Relaxed structures from a DFT study of an adlayer of NH on Si-terminated Mo5Si3(110)

They can include metastable forms and reference structures, such as a clean host or a free molecule. Learned potentials proposed many of the starting structures, and made any amorphous part.

A slab (HMo30NSi24), relaxed in rev-vdW-DF2 with the first 21 atoms held:
56
Lattice="10.0396 0 0 -0.743 10.012 0 0 0 22.5" pbc="T T F"
Si 9.141 0.834 6
Si 7.344 2.503 6
Si 5.547 4.172 6
Si 3.75 5.84 6
Si 1.953 7.509 6
Si 0.156 9.178 6
Mo 6.842 0.161 7.01
Mo 1.4 1.508 7.01
Mo 3.248 3.498 7.01
Mo 7.846 4.845 7.01
Mo -0.346 6.835 7.01
Mo 4.251 8.183 7.01
Si 4.121 0.834 7.129
Si 0.527 4.172 7.129
Si 6.973 7.509 7.129
Mo 8.93 2.409 8.058
Mo 5.758 2.597 8.058
Mo 5.335 5.746 8.058
Mo 2.164 5.935 8.058
Mo 1.741 9.083 8.058
Mo 8.61 9.272 8.058
Mo 4.995 0.023 9.437
Si 0.787 0.836 9.391
Si 7.468 0.831 9.377
Mo 3.23 1.662 9.444
Si 3.873 4.159 9.391
Si 7.213 4.181 9.378
Mo -0.372 5.006 9.407
Mo 7.846 6.698 9.428
Si 0.27 7.515 9.378
Si 3.629 7.509 9.377
Mo 6.084 8.334 9.432
Mo 1.391 3.369 9.504
Mo 8.938 2.445 10.711
Mo 5.758 2.583 10.717
Mo 5.334 5.749 10.722
Mo 2.129 5.923 10.711
Mo 1.756 9.084 10.717
Mo 8.606 9.273 10.722
Mo 6.814 0.153 11.732
Mo 7.846 4.854 11.739
Mo -0.354 6.833 11.739
Mo 4.257 8.211 11.732
Si 4.097 0.856 11.828
Mo 1.361 1.479 11.807
Mo 3.274 3.539 11.807
Si 6.97 7.512 11.832
Si 0.433 4.258 11.915
Si 9.1 0.829 12.736
Si 7.348 2.502 12.741
Si 3.752 5.882 12.736
Si 1.954 7.506 12.741
Si 5.557 4.172 12.771
Si 0.155 9.167 12.771
N 1.512 3.257 12.972
H 1.465 3.299 13.994

A slab (HMo30NSi24), relaxed in rev-vdW-DF2 with the first 21 atoms held:
56
Lattice="10.0396 0 0 -0.743 10.012 0 0 0 22.5" pbc="T T F"
Si 9.141 0.834 6
Si 7.344 2.503 6
Si 5.547 4.172 6
Si 3.75 5.84 6
Si 1.953 7.509 6
Si 0.156 9.178 6
Mo 6.842 0.161 7.01
Mo 1.4 1.508 7.01
Mo 3.248 3.498 7.01
Mo 7.846 4.845 7.01
Mo -0.346 6.835 7.01
Mo 4.251 8.183 7.01
Si 4.121 0.834 7.129
Si 0.527 4.172 7.129
Si 6.973 7.509 7.129
Mo 8.93 2.409 8.058
Mo 5.758 2.597 8.058
Mo 5.335 5.746 8.058
Mo 2.164 5.935 8.058
Mo 1.741 9.083 8.058
Mo 8.61 9.272 8.058
Mo 4.997 0.013 9.426
Si 0.774 0.833 9.379
Si 7.475 0.833 9.397
Mo 3.241 1.657 9.421
Mo 1.412 3.355 9.421
Si 3.875 4.174 9.387
Si 7.217 4.166 9.386
Mo -0.357 4.984 9.426
Mo 7.848 6.686 9.431
Si 0.278 7.516 9.397
Si 3.621 7.505 9.386
Mo 6.087 8.321 9.431
Mo 5.75 2.573 10.748
Mo 5.347 5.758 10.738
Mo 2.14 5.925 10.748
Mo 8.594 9.255 10.74
Mo 8.944 2.447 10.763
Mo 1.778 9.101 10.763
Mo 6.765 0.114 11.748
Mo 1.477 1.591 11.713
Mo 3.228 3.476 11.746
Mo 7.855 4.865 11.746
Mo -0.388 6.754 11.747
Mo 4.271 8.194 11.746
Si 4.115 0.833 11.836
Si 0.527 4.164 11.837
Si 6.968 7.506 11.838
Si 9.042 0.809 12.681
Si 0.137 9.076 12.681
Si 7.333 2.486 12.787
Si 5.545 4.175 12.762
Si 3.753 5.84 12.762
Si 1.937 7.497 12.787
N 0.489 0.526 13.648
H 0.749 0.806 14.597

A slab (H4Mo30N4Si24), relaxed in rev-vdW-DF2 with the first 21 atoms held:
62
Lattice="10.0396 0 0 -0.743 10.012 0 0 0 22.5" pbc="T T F"
Si 9.141 0.834 6
Si 7.344 2.503 6
Si 5.547 4.172 6
Si 3.75 5.84 6
Si 1.953 7.509 6
Si 0.156 9.178 6
Mo 6.842 0.161 7.01
Mo 1.4 1.508 7.01
Mo 3.248 3.498 7.01
Mo 7.846 4.845 7.01
Mo -0.346 6.835 7.01
Mo 4.251 8.183 7.01
Si 4.121 0.834 7.129
Si 0.527 4.172 7.129
Si 6.973 7.509 7.129
Mo 8.93 2.409 8.058
Mo 5.758 2.597 8.058
Mo 5.335 5.746 8.058
Mo 2.164 5.935 8.058
Mo 1.741 9.083 8.058
Mo 8.61 9.272 8.058
Si 0.775 0.84 9.381
Si 7.454 0.84 9.391
Mo 3.207 1.68 9.421
Si 3.864 4.177 9.391
Si 7.214 4.185 9.376
Mo 9.651 5.018 9.42
Si 0.273 7.505 9.38
Si 3.623 7.51 9.387
Mo 6.054 8.35 9.418
Mo 4.968 0.032 9.497
Mo 1.376 3.375 9.496
Mo 7.832 6.718 9.484
Mo 8.939 2.41 10.735
Mo 5.746 2.627 10.727
Mo 5.306 5.771 10.741
Mo 2.154 5.953 10.727
Mo 1.712 9.086 10.712
Mo 8.592 9.296 10.719
Mo 6.818 0.14 11.794
Mo 1.364 1.491 11.798
Mo 3.204 3.511 11.799
Mo 7.845 4.879 11.767
Mo -0.352 6.868 11.787
Mo 4.201 8.182 11.801
Si 4.007 0.94 11.869
Si 0.411 4.265 11.88
Si 6.848 7.602 11.859
Si 7.332 2.415 12.671
Si 5.449 4.153 12.7
Si 9.109 0.814 12.789
Si 3.742 5.848 12.79
Si 1.924 7.503 12.763
Si 0.161 9.193 12.762
N 7.922 6.643 12.947
N 1.46 3.267 12.976
N 4.307 9.953 12.968
N 6.893 3.799 13.709
H 1.411 3.32 13.996
H 7.861 6.681 13.968
H 4.238 10 13.988
H 7.167 4.064 14.658

A slab (H4Mo30N4Si24), relaxed in rev-vdW-DF2 with the first 21 atoms held:
62
Lattice="10.0396 0 0 -0.743 10.012 0 0 0 22.5" pbc="T T F"
Si 9.141 0.834 6
Si 7.344 2.503 6
Si 5.547 4.172 6
Si 3.75 5.84 6
Si 1.953 7.509 6
Si 0.156 9.178 6
Mo 6.842 0.161 7.01
Mo 1.4 1.508 7.01
Mo 3.248 3.498 7.01
Mo 7.846 4.845 7.01
Mo -0.346 6.835 7.01
Mo 4.251 8.183 7.01
Si 4.121 0.834 7.129
Si 0.527 4.172 7.129
Si 6.973 7.509 7.129
Mo 8.93 2.409 8.058
Mo 5.758 2.597 8.058
Mo 5.335 5.746 8.058
Mo 2.164 5.935 8.058
Mo 1.741 9.083 8.058
Mo 8.61 9.272 8.058
Mo 5 0.01 9.448
Si 0.778 0.824 9.386
Si 7.468 0.833 9.395
Mo 3.232 1.653 9.45
Si 3.886 4.162 9.381
Si 7.214 4.168 9.373
Mo -0.367 4.996 9.399
Mo 7.866 6.683 9.409
Si 0.284 7.522 9.383
Si 3.622 7.509 9.386
Mo 1.406 3.362 9.485
Mo 6.099 8.32 9.498
Mo 8.918 2.464 10.745
Mo 5.766 2.586 10.742
Mo 5.35 5.732 10.743
Mo 2.16 5.91 10.724
Mo 1.74 9.075 10.805
Mo 8.616 9.265 10.771
Mo 7.857 4.876 11.733
Mo -0.418 6.727 11.715
Mo 6.799 0.179 11.791
Si 4.107 0.833 11.819
Mo 1.423 1.555 11.763
Mo 3.282 3.501 11.777
Mo 4.284 8.176 11.771
Si 0.459 4.243 11.896
Si 7.048 7.46 11.904
Si 9.037 0.856 12.665
Si 2.048 7.467 12.703
Si 0.13 9.134 12.746
Si 7.332 2.519 12.811
Si 5.556 4.173 12.796
Si 3.751 5.832 12.761
N 1.542 3.28 12.978
N 5.98 8.437 13.003
N 0.404 0.535 13.715
N 0.593 7.707 13.706
H 1.499 3.301 14.001
H 5.997 8.372 14.023
H 0.676 0.875 14.64
H 0.313 7.35 14.621

A slab (H4Mo30N4Si24), relaxed in rev-vdW-DF2 with the first 21 atoms held:
62
Lattice="10.0396 0 0 -0.743 10.012 0 0 0 22.5" pbc="T T F"
Si 9.141 0.834 6
Si 7.344 2.503 6
Si 5.547 4.172 6
Si 3.75 5.84 6
Si 1.953 7.509 6
Si 0.156 9.178 6
Mo 6.842 0.161 7.01
Mo 1.4 1.508 7.01
Mo 3.248 3.498 7.01
Mo 7.846 4.845 7.01
Mo -0.346 6.835 7.01
Mo 4.251 8.183 7.01
Si 4.121 0.834 7.129
Si 0.527 4.172 7.129
Si 6.973 7.509 7.129
Mo 8.93 2.409 8.058
Mo 5.758 2.597 8.058
Mo 5.335 5.746 8.058
Mo 2.164 5.935 8.058
Mo 1.741 9.083 8.058
Mo 8.61 9.272 8.058
Mo 4.993 0.02 9.438
Si 0.775 0.83 9.384
Si 7.461 0.845 9.378
Mo 3.227 1.66 9.444
Si 3.885 4.174 9.388
Si 7.22 4.18 9.377
Mo -0.37 5.001 9.413
Si 0.278 7.5 9.374
Si 3.621 7.514 9.376
Mo 1.393 3.364 9.495
Mo 7.851 6.699 9.484
Mo 6.081 8.327 9.483
Mo 8.943 2.396 10.731
Mo 5.767 2.623 10.734
Mo 2.172 5.948 10.728
Mo 1.719 9.07 10.71
Mo 8.59 9.264 10.74
Mo 5.33 5.79 10.758
Mo 6.806 0.168 11.751
Si 4.094 0.853 11.803
Mo 1.376 1.471 11.791
Mo 3.22 3.51 11.773
Mo 7.891 4.828 11.761
Mo -0.291 6.835 11.771
Mo 4.165 8.192 11.776
Si 0.449 4.234 11.881
Si 6.934 7.514 11.973
Si 7.329 2.396 12.71
Si 5.462 4.168 12.702
Si 9.118 0.826 12.772
Si 3.75 5.838 12.781
Si 1.947 7.513 12.799
Si 0.158 9.184 12.766
N 1.5 3.236 12.973
N 8.04 6.554 12.984
N 5.859 8.498 13.011
N 6.91 3.812 13.708
H 1.463 3.287 13.995
H 8.035 6.552 14.007
H 5.876 8.506 14.033
H 7.187 4.093 14.651

A slab (H4Mo30N4Si24), relaxed in rev-vdW-DF2 with the first 21 atoms held:
62
Lattice="10.0396 0 0 -0.743 10.012 0 0 0 22.5" pbc="T T F"
Si 9.141 0.834 6
Si 7.344 2.503 6
Si 5.547 4.172 6
Si 3.75 5.84 6
Si 1.953 7.509 6
Si 0.156 9.178 6
Mo 6.842 0.161 7.01
Mo 1.4 1.508 7.01
Mo 3.248 3.498 7.01
Mo 7.846 4.845 7.01
Mo -0.346 6.835 7.01
Mo 4.251 8.183 7.01
Si 4.121 0.834 7.129
Si 0.527 4.172 7.129
Si 6.973 7.509 7.129
Mo 8.93 2.409 8.058
Mo 5.758 2.597 8.058
Mo 5.335 5.746 8.058
Mo 2.164 5.935 8.058
Mo 1.741 9.083 8.058
Mo 8.61 9.272 8.058
Si 0.766 0.833 9.39
Si 7.474 0.838 9.387
Mo 3.212 1.671 9.426
Si 3.883 4.167 9.384
Si 7.213 4.172 9.375
Mo 9.661 5.009 9.398
Mo 7.841 6.701 9.43
Si 0.274 7.526 9.383
Si 3.629 7.516 9.393
Mo 6.081 8.347 9.438
Mo 4.983 0.036 9.505
Mo 1.397 3.374 9.483
Mo 8.912 2.46 10.739
Mo 5.752 2.608 10.741
Mo 5.333 5.752 10.747
Mo 2.162 5.91 10.723
Mo 1.727 9.098 10.785
Mo 8.604 9.286 10.79
Mo 7.86 4.896 11.735
Mo -0.425 6.738 11.715
Mo 6.797 0.182 11.776
Mo 1.43 1.574 11.77
Mo 3.283 3.511 11.787
Si 6.955 7.543 11.811
Mo 4.276 8.179 11.796
Si 4.024 0.906 11.897
Si 0.451 4.258 11.886
Si 9.034 0.866 12.698
Si 2.034 7.472 12.666
Si 0.138 9.146 12.746
Si 7.354 2.54 12.778
Si 5.569 4.18 12.796
Si 3.766 5.848 12.797
N 1.525 3.307 12.98
N 4.353 9.938 12.995
N 0.422 0.546 13.721
N 0.6 7.714 13.697
H 1.472 3.333 14.002
H 4.331 10.002 14.015
H 0.327 7.351 14.613
H 0.698 0.871 14.651

A slab (H6Mo30N6Si24), relaxed in rev-vdW-DF2 with the first 21 atoms held:
66
Lattice="10.0396 0 0 -0.743 10.012 0 0 0 22.5" pbc="T T F"
Si 9.141 0.834 6
Si 7.344 2.503 6
Si 5.547 4.172 6
Si 3.75 5.84 6
Si 1.953 7.509 6
Si 0.156 9.178 6
Mo 6.842 0.161 7.01
Mo 1.4 1.508 7.01
Mo 3.248 3.498 7.01
Mo 7.846 4.845 7.01
Mo -0.346 6.835 7.01
Mo 4.251 8.183 7.01
Si 4.121 0.834 7.129
Si 0.527 4.172 7.129
Si 6.973 7.509 7.129
Mo 8.93 2.409 8.058
Mo 5.758 2.597 8.058
Mo 5.335 5.746 8.058
Mo 2.164 5.935 8.058
Mo 1.741 9.083 8.058
Mo 8.61 9.272 8.058
Si 0.761 0.84 9.386
Si 7.48 0.849 9.397
Mo 3.227 1.665 9.411
Si 3.878 4.175 9.371
Si 7.216 4.167 9.387
Mo 7.846 6.695 9.431
Si 0.276 7.517 9.363
Si 3.624 7.493 9.368
Mo 6.082 8.344 9.442
Mo 4.991 0.024 9.489
Mo 1.395 3.349 9.489
Mo -0.37 4.988 9.489
Mo 5.301 5.777 10.738
Mo 1.762 9.061 10.721
Mo 8.92 2.412 10.845
Mo 5.753 2.624 10.787
Mo 2.147 5.921 10.755
Mo 8.623 9.284 10.784
Mo 3.233 3.475 11.744
Mo -0.373 6.829 11.724
Mo 4.238 8.168 11.748
Mo 6.789 0.107 11.775
Mo 1.476 1.47 11.765
Mo 7.786 4.933 11.764
Si 6.96 7.532 11.815
Si 4.054 0.902 11.88
Si 0.467 4.135 11.985
Si 5.397 4.195 12.713
Si 0.192 9.032 12.713
Si 9.178 0.817 12.76
Si 7.314 2.533 12.761
Si 3.727 5.848 12.812
Si 1.949 7.495 12.785
N 1.581 3.192 13.008
N 9.485 5.183 13.008
N 4.324 9.891 12.978
N 0.576 0.413 13.741
N 6.814 3.947 13.739
N 7.743 1.121 13.752
H 1.605 3.203 14.03
H 9.498 5.217 14.03
H 4.279 9.916 14.001
H 7.418 0.75 14.649
H 0.922 0.701 14.659
H 7.081 4.32 14.653

A slab (H6Mo30N6Si24), relaxed in rev-vdW-DF2 with the first 21 atoms held:
66
Lattice="10.0396 0 0 -0.743 10.012 0 0 0 22.5" pbc="T T F"
Si 9.141 0.834 6
Si 7.344 2.503 6
Si 5.547 4.172 6
Si 3.75 5.84 6
Si 1.953 7.509 6
Si 0.156 9.178 6
Mo 6.842 0.161 7.01
Mo 1.4 1.508 7.01
Mo 3.248 3.498 7.01
Mo 7.846 4.845 7.01
Mo -0.346 6.835 7.01
Mo 4.251 8.183 7.01
Si 4.121 0.834 7.129
Si 0.527 4.172 7.129
Si 6.973 7.509 7.129
Mo 8.93 2.409 8.058
Mo 5.758 2.597 8.058
Mo 5.335 5.746 8.058
Mo 2.164 5.935 8.058
Mo 1.741 9.083 8.058
Mo 8.61 9.272 8.058
Mo 5.001 0.013 9.421
Si 0.764 0.818 9.395
Si 7.481 0.836 9.381
Mo 3.226 1.644 9.425
Si 3.88 4.175 9.378
Si 7.214 4.168 9.379
Mo 7.868 6.699 9.425
Si 0.29 7.525 9.395
Si 3.612 7.507 9.382
Mo 6.093 8.33 9.421
Mo 1.409 3.35 9.492
Mo -0.355 4.993 9.492
Mo 8.94 2.435 10.798
Mo 5.722 2.6 10.755
Mo 5.372 5.743 10.755
Mo 2.154 5.908 10.797
Mo 1.753 9.059 10.836
Mo 8.597 9.296 10.835
Mo 6.72 0.089 11.723
Mo 4.374 8.255 11.723
Si 4.102 0.829 11.808
Mo 1.481 1.535 11.768
Mo 3.295 3.446 11.762
Mo 7.799 4.897 11.762
Mo -0.427 6.808 11.767
Si 6.992 7.514 11.808
Si 0.528 4.171 11.994
Si 9.081 0.871 12.749
Si 7.308 2.604 12.667
Si 3.786 5.739 12.667
Si 2.011 7.471 12.749
Si 0.154 9.177 12.76
Si 5.547 4.172 12.869
N 1.628 3.215 13.031
N 9.467 5.127 13.031
N 0.477 0.569 13.743
N 7.608 1.19 13.706
N 3.484 7.153 13.705
N 0.575 7.772 13.742
H 1.626 3.195 14.053
H 9.467 5.146 14.053
H 0.814 0.923 14.641
H 7.262 0.909 14.624
H 0.236 7.415 14.638
H 3.828 7.433 14.626

A slab (H6Mo30N6Si24), relaxed in rev-vdW-DF2 with the first 21 atoms held:
66
Lattice="10.0396 0 0 -0.743 10.012 0 0 0 22.5" pbc="T T F"
Si 9.141 0.834 6
Si 7.344 2.503 6
Si 5.547 4.172 6
Si 3.75 5.84 6
Si 1.953 7.509 6
Si 0.156 9.178 6
Mo 6.842 0.161 7.01
Mo 1.4 1.508 7.01
Mo 3.248 3.498 7.01
Mo 7.846 4.845 7.01
Mo -0.346 6.835 7.01
Mo 4.251 8.183 7.01
Si 4.121 0.834 7.129
Si 0.527 4.172 7.129
Si 6.973 7.509 7.129
Mo 8.93 2.409 8.058
Mo 5.758 2.597 8.058
Mo 5.335 5.746 8.058
Mo 2.164 5.935 8.058
Mo 1.741 9.083 8.058
Mo 8.61 9.272 8.058
Si 0.765 0.828 9.386
Si 7.487 0.834 9.391
Mo 1.407 3.325 9.416
Si 3.87 4.169 9.379
Si 7.223 4.16 9.387
Mo 7.863 6.679 9.438
Si 0.285 7.522 9.375
Si 3.626 7.494 9.359
Mo 6.096 8.325 9.435
Mo 5.011 0.006 9.478
Mo 3.245 1.648 9.49
Mo -0.346 4.977 9.489
Mo 5.321 5.767 10.729
Mo 2.177 5.937 10.748
Mo 8.909 2.385 10.829
Mo 5.742 2.585 10.784
Mo 1.796 9.082 10.752
Mo 8.64 9.263 10.783
Mo -0.335 6.79 11.742
Mo 4.265 8.119 11.737
Mo 6.829 0.063 11.761
Mo 1.417 1.544 11.769
Mo 3.164 3.549 11.765
Mo 7.84 4.895 11.775
Si 6.995 7.493 11.813
Si 0.557 4.088 11.879
Si 4.146 0.836 11.977
Si 5.403 4.189 12.659
Si 0.207 9.054 12.698
Si 9.152 0.796 12.758
Si 7.285 2.522 12.755
Si 3.726 5.848 12.842
Si 1.959 7.504 12.797
N 3.092 1.84 13.014
N 9.574 5.094 12.984
N 4.408 9.789 13.01
N 0.54 0.424 13.739
N 7.727 1.119 13.746
N 6.787 3.937 13.735
H 3.071 1.817 14.036
H 9.633 5.083 14.005
H 4.407 9.779 14.033
H 7.402 0.748 14.642
H 7.04 4.319 14.649
H 0.855 0.724 14.664

A slab (H6Mo30N6Si24), relaxed in rev-vdW-DF2 with the first 21 atoms held:
66
Lattice="10.0396 0 0 -0.743 10.012 0 0 0 22.5" pbc="T T F"
Si 9.141 0.834 6
Si 7.344 2.503 6
Si 5.547 4.172 6
Si 3.75 5.84 6
Si 1.953 7.509 6
Si 0.156 9.178 6
Mo 6.842 0.161 7.01
Mo 1.4 1.508 7.01
Mo 3.248 3.498 7.01
Mo 7.846 4.845 7.01
Mo -0.346 6.835 7.01
Mo 4.251 8.183 7.01
Si 4.121 0.834 7.129
Si 0.527 4.172 7.129
Si 6.973 7.509 7.129
Mo 8.93 2.409 8.058
Mo 5.758 2.597 8.058
Mo 5.335 5.746 8.058
Mo 2.164 5.935 8.058
Mo 1.741 9.083 8.058
Mo 8.61 9.272 8.058
Si 0.763 0.828 9.379
Si 7.463 0.846 9.378
Mo 3.203 1.668 9.421
Si 3.858 4.179 9.398
Si 7.222 4.177 9.37
Mo 9.66 5.023 9.425
Si 0.275 7.519 9.384
Si 3.605 7.512 9.39
Mo 6.053 8.349 9.409
Mo 4.976 0.034 9.492
Mo 1.378 3.374 9.495
Mo 7.83 6.713 9.474
Mo 8.947 2.413 10.75
Mo 5.748 2.633 10.74
Mo 5.332 5.754 10.754
Mo 2.152 5.955 10.797
Mo 1.693 9.09 10.789
Mo 8.55 9.303 10.755
Mo 6.809 0.136 11.762
Mo 1.383 1.536 11.773
Mo 3.223 3.46 11.809
Mo 7.866 4.861 11.76
Mo -0.414 6.817 11.768
Mo 4.273 8.216 11.778
Si 4.008 0.912 11.871
Si 0.442 4.261 11.898
Si 6.846 7.584 11.859
Si 7.345 2.392 12.673
Si 5.475 4.141 12.738
Si 3.763 5.721 12.714
Si 0.11 9.279 12.709
Si 9.119 0.837 12.838
Si 1.957 7.515 12.755
N 1.479 3.253 13.003
N 7.895 6.613 12.955
N 4.334 9.971 12.976
N 6.936 3.771 13.72
N 3.386 7.114 13.749
N 0.526 7.888 13.74
H 5.028 0.002 13.998
H 1.423 3.273 14.024
H 7.858 6.647 13.978
H 7.243 4.034 14.659
H 3.727 7.422 14.663
H 0.206 7.574 14.659

A slab (H8Mo30N8Si24), relaxed in rev-vdW-DF2 with the first 21 atoms held:
70
Lattice="10.0396 0 0 -0.743 10.012 0 0 0 22.5" pbc="T T F"
Si 9.141 0.834 6
Si 7.344 2.503 6
Si 5.547 4.172 6
Si 3.75 5.84 6
Si 1.953 7.509 6
Si 0.156 9.178 6
Mo 6.842 0.161 7.01
Mo 1.4 1.508 7.01
Mo 3.248 3.498 7.01
Mo 7.846 4.845 7.01
Mo -0.346 6.835 7.01
Mo 4.251 8.183 7.01
Si 4.121 0.834 7.129
Si 0.527 4.172 7.129
Si 6.973 7.509 7.129
Mo 8.93 2.409 8.058
Mo 5.758 2.597 8.058
Mo 5.335 5.746 8.058
Mo 2.164 5.935 8.058
Mo 1.741 9.083 8.058
Mo 8.61 9.272 8.058
Si 0.759 0.832 9.377
Si 7.471 0.85 9.386
Mo 3.221 1.67 9.395
Mo 1.396 3.365 9.425
Si 3.875 4.188 9.377
Si 7.211 4.167 9.382
Mo -0.372 5.007 9.433
Si 0.283 7.518 9.382
Si 3.611 7.505 9.386
Mo 6.071 8.346 9.422
Mo 4.988 0.03 9.484
Mo 7.836 6.707 9.491
Mo 8.93 2.424 10.833
Mo 5.74 2.615 10.815
Mo 5.321 5.759 10.832
Mo 2.15 5.934 10.832
Mo 1.722 9.1 10.814
Mo 8.595 9.286 10.832
Mo 1.5 1.624 11.711
Mo 3.137 3.391 11.711
Mo 6.801 0.098 11.758
Si 0.488 4.208 11.821
Mo 7.888 4.902 11.757
Mo -0.399 6.787 11.757
Mo 4.311 8.228 11.758
Si 4.054 0.896 11.872
Si 6.891 7.585 11.892
Si 7.322 2.478 12.744
Si 5.523 4.155 12.748
Si 1.976 7.533 12.744
Si 0.169 9.202 12.747
Si 9.186 0.869 12.754
Si 3.719 5.793 12.754
N 7.938 6.611 12.988
N 4.342 9.951 12.987
N 0.618 0.651 13.711
N 7.739 1.069 13.736
N 6.971 3.899 13.731
N 4.045 4.341 13.711
N 3.413 7.222 13.736
N 0.533 7.776 13.731
H 7.925 6.622 14.012
H 4.324 9.971 14.01
H 7.419 0.688 14.629
H 0.96 1.012 14.602
H 3.709 3.974 14.603
H 7.322 4.252 14.623
H 0.209 7.403 14.626
H 3.769 7.572 14.627

A slab (H8Mo30N8Si24), relaxed in rev-vdW-DF2 with the first 21 atoms held:
70
Lattice="10.0396 0 0 -0.743 10.012 0 0 0 22.5" pbc="T T F"
Si 9.141 0.834 6
Si 7.344 2.503 6
Si 5.547 4.172 6
Si 3.75 5.84 6
Si 1.953 7.509 6
Si 0.156 9.178 6
Mo 6.842 0.161 7.01
Mo 1.4 1.508 7.01
Mo 3.248 3.498 7.01
Mo 7.846 4.845 7.01
Mo -0.346 6.835 7.01
Mo 4.251 8.183 7.01
Si 4.121 0.834 7.129
Si 0.527 4.172 7.129
Si 6.973 7.509 7.129
Mo 8.93 2.409 8.058
Mo 5.758 2.597 8.058
Mo 5.335 5.746 8.058
Mo 2.164 5.935 8.058
Mo 1.741 9.083 8.058
Mo 8.61 9.272 8.058
Si 0.754 0.835 9.383
Si 7.475 0.844 9.372
Mo 3.204 1.67 9.411
Si 3.868 4.18 9.374
Si 7.213 4.184 9.386
Mo -0.371 5.027 9.418
Si 0.278 7.531 9.383
Si 3.612 7.515 9.383
Mo 6.069 8.361 9.424
Mo 4.979 0.035 9.474
Mo 1.386 3.377 9.487
Mo 7.839 6.722 9.493
Mo 5.729 2.591 10.742
Mo 8.891 2.436 10.8
Mo 5.324 5.754 10.777
Mo 2.163 5.96 10.813
Mo 1.716 9.094 10.817
Mo 8.593 9.307 10.829
Mo 6.789 0.147 11.753
Mo 1.442 1.584 11.758
Mo 3.228 3.452 11.755
Mo 7.885 4.872 11.783
Mo -0.397 6.796 11.761
Mo 4.313 8.238 11.76
Si 4.02 0.918 11.87
Si 0.451 4.279 11.872
Si 6.895 7.598 11.888
Si 7.314 2.593 12.73
Si 5.671 4.175 12.691
Si 3.777 5.796 12.741
Si 1.986 7.518 12.748
Si 9.142 0.877 12.752
Si 0.146 9.171 12.753
N 1.496 3.309 12.971
N 7.935 6.604 12.993
N 4.335 9.973 12.97
N 0.541 0.579 13.74
N 7.71 1.187 13.744
N 4.263 4.399 13.737
N 3.426 7.21 13.735
N 0.549 7.758 13.742
H 1.462 3.323 13.994
H 7.921 6.645 14.015
H 4.326 10.005 13.993
H 0.893 0.935 14.631
H 0.228 7.38 14.636
H 3.779 7.553 14.632
H 7.398 0.853 14.658
H 3.995 4.035 14.653

A slab (H8Mo30N8Si24), relaxed in rev-vdW-DF2 with the first 21 atoms held:
70
Lattice="10.0396 0 0 -0.743 10.012 0 0 0 22.5" pbc="T T F"
Si 9.141 0.834 6
Si 7.344 2.503 6
Si 5.547 4.172 6
Si 3.75 5.84 6
Si 1.953 7.509 6
Si 0.156 9.178 6
Mo 6.842 0.161 7.01
Mo 1.4 1.508 7.01
Mo 3.248 3.498 7.01
Mo 7.846 4.845 7.01
Mo -0.346 6.835 7.01
Mo 4.251 8.183 7.01
Si 4.121 0.834 7.129
Si 0.527 4.172 7.129
Si 6.973 7.509 7.129
Mo 8.93 2.409 8.058
Mo 5.758 2.597 8.058
Mo 5.335 5.746 8.058
Mo 2.164 5.935 8.058
Mo 1.741 9.083 8.058
Mo 8.61 9.272 8.058
Si 0.759 0.826 9.381
Si 7.485 0.839 9.373
Mo 3.218 1.657 9.404
Si 3.876 4.182 9.375
Si 7.213 4.177 9.379
Mo 7.858 6.707 9.437
Si 0.285 7.527 9.382
Si 3.616 7.496 9.39
Mo 6.081 8.341 9.445
Mo 4.99 0.023 9.473
Mo 1.411 3.361 9.483
Mo -0.35 5.007 9.483
Mo 5.742 2.591 10.743
Mo 8.927 2.438 10.795
Mo 5.33 5.732 10.806
Mo 2.163 5.934 10.837
Mo 1.724 9.071 10.819
Mo 8.597 9.303 10.835
Mo 6.79 0.145 11.747
Mo 1.479 1.544 11.745
Mo 3.276 3.429 11.746
Mo 7.822 4.92 11.752
Mo -0.428 6.829 11.751
Si 6.955 7.539 11.826
Mo 4.313 8.227 11.762
Si 4.044 0.893 11.868
Si 0.521 4.209 11.971
Si 9.144 0.904 12.748
Si 7.322 2.608 12.685
Si 5.669 4.175 12.752
Si 3.756 5.793 12.757
Si 1.964 7.499 12.754
Si 0.153 9.19 12.757
N 1.59 3.227 12.996
N 9.475 5.159 13.025
N 4.355 9.954 12.976
N 0.533 0.588 13.743
N 7.714 1.233 13.741
N 3.416 7.221 13.739
N 0.525 7.785 13.746
N 4.233 4.397 13.755
H 1.6 3.204 14.018
H 9.474 5.174 14.047
H 4.345 9.988 13.999
H 0.889 0.946 14.632
H 0.173 7.429 14.637
H 3.776 7.574 14.629
H 7.383 0.906 14.651
H 3.951 4.035 14.668
